Relaxed structures: I222 Ag2BaSnSe4(001) on R-3m BaTiF6(10-10)

1 cell of Ag2BaSnSe4(001) on 1 of BaTiF6(10-10), with [100] along [0001]; the film is strained by +0.5% and −1.8% in the plane and +0.7% along its normal. The learned potential PET-MAD placed the film on the substrate, for up to three pairs of terminations. DFT then relaxed up to 6 Å on each side of the interface, with the rest of the substrate held and the rest of the film rigid, and the same atoms of each slab alone.

The interface (12 Ag, 15 Ba, 54 F, 24 Se, 6 Sn and 9 Ti atoms), relaxed in r2SCAN+rVV10:
120
Lattice="7.1765 0 0 0 7.3458 0 0 0 60.48" pbc="T T F"
F 4.718 0.002 7.861
F 7.165 1.252 8.517
F 0.005 6.113 8.518
Ti 6.004 0.004 9.187
Ba 2.388 0.004 9.47
F 4.875 1.337 10.004
F 7.14 3.68 10.028
F 4.883 6.009 10.005
F 2.309 2.408 10.557
F 2.312 4.944 10.56
F 7.057 0.005 10.784
Ti 1.176 3.676 11.381
Ba 4.8 3.675 11.44
F 2.444 0.002 12.105
F 0.134 2.379 12.22
F 0.132 4.972 12.22
F 4.696 1.285 12.829
F 2.383 3.676 12.836
F 4.697 6.062 12.829
Ba 7.161 0.002 13.522
Ti 3.585 0 13.603
F 4.849 3.673 14.212
F 2.457 1.294 14.332
F 2.457 6.052 14.332
F 7.111 2.379 14.959
F 7.111 4.967 14.959
F 4.719 0 15.079
Ba 2.392 3.673 15.706
Ti 5.981 3.673 15.706
F 0.065 0 16.332
F 4.849 2.379 16.453
F 4.849 4.967 16.453
F 2.327 1.294 17.079
F 2.327 6.052 17.079
F 7.111 3.673 17.199
Ti 1.196 0 17.826
Ba 4.784 0 17.826
F 2.457 3.673 18.453
F 0.065 1.294 18.573
F 0.065 6.052 18.573
F 4.719 2.379 19.2
F 4.719 4.967 19.2
F 2.327 0 19.32
Ba 0 3.673 19.947
Ti 3.588 3.673 19.947
F 4.849 0 20.573
F 2.457 2.379 20.694
F 2.457 4.967 20.694
F 7.111 1.294 21.32
F 7.111 6.052 21.32
F 4.719 3.673 21.441
Ba 2.396 0.029 22.086
Ti 5.983 7.338 22.053
F 0.027 3.74 22.799
F 4.855 6.051 22.809
F 4.888 1.277 22.869
F 2.291 2.526 23.276
F 7.148 7.302 23.53
F 2.269 5.095 23.628
Ba 4.785 3.672 24.236
Ti 1.218 3.684 24.268
F 2.501 0.382 24.809
F 0.062 2.37 24.983
F 0.054 4.902 25.121
F 2.417 3.423 25.627
F 4.757 6.125 25.561
F 4.723 1.343 25.787
Ba 7.14 0.001 26.171
Ti 3.523 7.332 26.332
F 2.381 5.926 26.527
F 2.301 1.017 27.356
F 4.444 7.128 27.946
Se 4.755 3.189 28.443
Ag 2.652 4.499 28.854
Se 0.653 6.027 29.066
Ba 2.972 0.8 30.097
Sn 6.194 4.415 30.104
Se 0.513 2.823 31.42
Se 4.769 5.809 31.678
Ag 2.567 4.382 31.789
Ag 6.279 0.703 32.813
Se 4.177 2.22 32.916
Se 1.251 6.615 32.882
Sn 2.738 0.7 34.335
Ba 6.326 4.371 34.336
Ag 6.327 0.7 35.834
Se 1.273 2.177 35.789
Se 4.206 6.567 35.787
Ag 2.743 4.373 37.04
Se 4.86 2.891 37.091
Se 0.618 5.848 37.087
Ba 2.738 0.698 38.54
Sn 6.326 4.373 38.539
Se 0.618 2.894 39.991
Ag 2.738 4.373 40.039
Se 4.862 5.85 39.993
Ag 6.331 0.7 41.245
Se 4.206 2.175 41.291
Se 1.272 6.564 41.295
Sn 2.738 0.7 42.743
Ba 6.326 4.371 42.744
Ag 6.327 0.7 44.243
Se 1.273 2.177 44.197
Se 4.206 6.567 44.195
Ag 2.743 4.373 45.449
Se 4.86 2.891 45.499
Se 0.618 5.848 45.495
Ba 2.738 0.698 46.948
Sn 6.326 4.373 46.948
Se 0.616 2.888 48.384
Se 4.867 5.863 48.383
Ag 2.738 4.379 48.503
Ag 6.33 0.707 49.518
Se 4.158 2.177 49.74
Se 1.317 6.573 49.746
Ba 6.324 4.376 51
Sn 2.739 0.704 51.294
Ag 6.332 0.704 52.46
Se 1.16 2.18 52.625
Se 4.324 6.582 52.632

The strained slab of I222 Ag2BaSnSe4(001) alone (12 Ag, 6 Ba, 24 Se and 6 Sn atoms), relaxed in r2SCAN+rVV10:
48
Lattice="7.1765 0 0 0 7.3458 0 0 0 38.4" pbc="T T F"
Se 4.697 2.93 7.212
Se 0.69 5.877 7.213
Ag 2.693 4.403 7.414
Sn 6.284 4.4 8.537
Ba 2.7 0.724 8.82
Se 0.537 2.923 10.071
Se 4.858 5.869 10.08
Ag 2.699 4.393 10.346
Ag 6.288 0.723 11.326
Se 4.159 2.208 11.468
Se 1.237 6.581 11.466
Sn 2.701 0.718 12.892
Ba 6.289 4.39 12.893
Se 1.236 2.195 14.346
Se 4.169 6.585 14.344
Ag 6.289 0.719 14.391
Se 4.823 2.909 15.648
Ag 2.706 4.391 15.597
Se 0.581 5.866 15.644
Ba 2.7 0.717 17.097
Sn 6.289 4.391 17.096
Se 0.581 2.912 18.548
Ag 2.701 4.391 18.596
Se 4.824 5.868 18.55
Ag 6.294 0.718 19.802
Se 4.169 2.193 19.848
Se 1.234 6.582 19.852
Sn 2.701 0.718 21.3
Ba 6.289 4.39 21.301
Ag 6.289 0.719 22.8
Se 1.236 2.195 22.755
Se 4.169 6.585 22.752
Ag 2.706 4.391 24.006
Se 4.823 2.909 24.056
Se 0.581 5.866 24.052
Ba 2.7 0.717 25.505
Sn 6.289 4.391 25.505
Se 0.579 2.906 26.941
Se 4.829 5.882 26.94
Ag 2.7 4.398 27.06
Ag 6.292 0.725 28.075
Se 4.121 2.195 28.297
Se 1.279 6.591 28.303
Ba 6.287 4.395 29.556
Sn 2.701 0.722 29.851
Ag 6.295 0.723 31.017
Se 1.123 2.198 31.182
Se 4.287 6.601 31.189
